Relaxed structures from a DFT study of CH3NCH2CH adsorbed on Ni/Si-terminated NiSi(111)

They can include metastable forms and reference structures, such as a clean host or a free molecule. Learned potentials proposed many of the starting structures, and made any amorphous part.

A slab (C3H6NNi42Si48), relaxed in rev-vdW-DF2 with the first 51 atoms held:
100
Lattice="12.2077 0 0 -3.6401 9.4845 0 0 0 25" pbc="T T F"
Si 10.925 0.632 6
Si 5.643 3.794 6
Si 0.36 6.955 6
Ni 10.224 2.833 6.214
Ni 4.942 5.995 6.214
Ni -0.341 9.156 6.214
Si 5.426 0.475 6.349
Si 0.144 3.637 6.349
Si 7.069 6.798 6.349
Si 1.746 1.488 6.425
Si 8.671 4.65 6.425
Si 3.389 7.811 6.425
Ni 3.874 2.291 6.56
Ni -1.409 5.453 6.56
Ni 5.516 8.614 6.56
Si 8.455 1.331 6.774
Si 3.172 4.492 6.774
Si -2.11 7.654 6.774
Ni 6.365 2.25 7.511
Ni 1.083 5.412 7.511
Ni 8.008 8.573 7.511
Ni -0.119 1.743 7.78
Ni 6.806 4.905 7.78
Ni 1.523 8.066 7.78
Si 9.998 2.662 8.517
Si 4.716 5.824 8.517
Si -0.567 8.985 8.517
Ni 2.372 1.702 8.731
Ni 9.297 4.863 8.731
Ni 4.015 8.025 8.731
Si 6.102 0.357 8.942
Si 4.499 2.505 8.866
Si 0.82 3.518 8.942
Si -0.783 5.667 8.866
Si 7.745 6.68 8.942
Si 6.142 8.828 8.866
Ni 8.229 1.16 9.077
Ni 2.947 4.321 9.077
Ni -2.336 7.483 9.077
Si 0.603 0.2 9.291
Si 7.528 3.361 9.291
Si 2.246 6.522 9.291
Ni 10.721 1.119 10.028
Ni 5.438 4.28 10.028
Ni 0.156 7.441 10.028
Ni 4.236 0.612 10.296
Ni -1.046 3.773 10.296
Ni 5.879 6.934 10.296
Si 2.147 1.531 11.033
Si 9.072 4.692 11.033
Si 3.789 7.854 11.033
Ni 6.721 0.546 11.226
Ni 1.443 3.719 11.213
Ni 8.368 6.898 11.239
Si 8.858 1.347 11.407
Si 3.575 4.503 11.441
Si -1.698 7.675 11.416
Si 5.164 2.359 11.493
Si -0.104 5.528 11.476
Si 6.814 8.704 11.464
Ni 0.378 0.007 11.58
Ni 7.31 3.156 11.566
Ni 2.041 6.332 11.6
Si 6.641 5.383 11.742
Si -0.308 2.232 11.795
Si 1.304 8.556 11.791
Ni 9.772 3.133 12.538
Ni 4.493 6.287 12.562
Ni -0.814 9.471 12.559
Ni -1.998 5.785 12.838
Ni 4.915 8.946 12.823
Ni 3.288 2.639 12.89
Si 6.529 0.262 13.632
Si 1.254 3.444 13.614
Si 8.18 6.61 13.634
Ni 5.733 2.503 13.73
Ni 0.445 5.71 13.684
Ni 7.336 8.822 13.701
Si 0.904 0.05 13.944
Si 7.874 3.143 13.943
Ni 6.507 4.979 13.895
Si 9.498 1.218 14.01
Ni -0.518 1.863 13.98
Si 4.317 4.366 14.049
Si 2.575 6.531 13.986
Si -1.099 7.561 14.041
Ni 1.082 8.235 13.986
Si -1.071 4.088 14.218
Si 5.763 7.239 14.225
Si 4.17 0.945 14.254
C 3.402 5.442 15.364
H 2.615 4.9 15.912
N 5.334 7.028 15.888
C 4.262 6.178 16.395
H 6.88 8.306 16.532
H 3.589 6.809 17.012
C 6.055 7.714 16.952
H 4.703 5.43 17.087
H 5.383 8.4 17.501
H 6.472 6.989 17.674

A slab (C3H6NNi42Si48), relaxed in rev-vdW-DF2 with the first 51 atoms held:
100
Lattice="12.2077 0 0 -3.6401 9.4845 0 0 0 25" pbc="T T F"
Si 10.925 0.632 6
Si 5.643 3.794 6
Si 0.36 6.955 6
Ni 10.224 2.833 6.214
Ni 4.942 5.995 6.214
Ni -0.341 9.156 6.214
Si 5.426 0.475 6.349
Si 0.144 3.637 6.349
Si 7.069 6.798 6.349
Si 1.746 1.488 6.425
Si 8.671 4.65 6.425
Si 3.389 7.811 6.425
Ni 3.874 2.291 6.56
Ni -1.409 5.453 6.56
Ni 5.516 8.614 6.56
Si 8.455 1.331 6.774
Si 3.172 4.492 6.774
Si -2.11 7.654 6.774
Ni 6.365 2.25 7.511
Ni 1.083 5.412 7.511
Ni 8.008 8.573 7.511
Ni -0.119 1.743 7.78
Ni 6.806 4.905 7.78
Ni 1.523 8.066 7.78
Si 9.998 2.662 8.517
Si 4.716 5.824 8.517
Si -0.567 8.985 8.517
Ni 2.372 1.702 8.731
Ni 9.297 4.863 8.731
Ni 4.015 8.025 8.731
Si 6.102 0.357 8.942
Si 4.499 2.505 8.866
Si 0.82 3.518 8.942
Si -0.783 5.667 8.866
Si 7.745 6.68 8.942
Si 6.142 8.828 8.866
Ni 8.229 1.16 9.077
Ni 2.947 4.321 9.077
Ni -2.336 7.483 9.077
Si 0.603 0.2 9.291
Si 7.528 3.361 9.291
Si 2.246 6.522 9.291
Ni 10.721 1.119 10.028
Ni 5.438 4.28 10.028
Ni 0.156 7.441 10.028
Ni 4.236 0.612 10.296
Ni -1.046 3.773 10.296
Ni 5.879 6.934 10.296
Si 2.147 1.531 11.033
Si 9.072 4.692 11.033
Si 3.789 7.854 11.033
Ni 6.726 0.557 11.213
Ni 1.443 3.736 11.238
Ni 8.364 6.869 11.226
Si 8.857 1.342 11.441
Si 3.584 4.513 11.416
Si -1.707 7.67 11.407
Si 5.178 2.367 11.476
Si -0.111 5.542 11.465
Si 6.807 8.682 11.493
Ni 7.323 3.17 11.6
Ni 2.021 6.33 11.581
Ni -3.255 9.479 11.566
Si -0.285 2.221 11.742
Si 6.587 5.395 11.792
Si 1.334 8.555 11.794
Ni -0.793 9.456 12.538
Ni 9.775 3.126 12.562
Ni 4.468 6.31 12.559
Ni 3.284 2.624 12.838
Ni -2.011 5.785 12.824
Ni 4.931 8.962 12.889
Si 6.537 0.282 13.614
Si 1.254 3.448 13.633
Si 8.172 6.585 13.632
Ni 5.728 2.549 13.684
Ni 0.411 5.66 13.701
Ni 7.375 8.826 13.73
Ni -0.418 1.818 13.896
Si 2.546 6.372 13.944
Si -2.692 9.467 13.943
Si 9.598 1.204 14.049
Si 7.857 3.37 13.986
Si 4.183 4.4 14.041
Ni 6.365 5.074 13.986
Si -1.068 7.541 14.011
Ni 1.125 8.186 13.98
Si 4.211 0.927 14.218
Si -1.162 4.077 14.225
Si 5.813 7.269 14.255
C 8.684 2.28 15.364
H 7.896 1.738 15.911
N 10.623 3.857 15.888
C 9.544 3.014 16.395
H -0.024 5.115 16.535
H 8.874 3.65 17.01
C -0.855 4.531 16.954
H 9.98 2.265 17.089
H -1.519 5.223 17.506
H -0.444 3.799 17.672
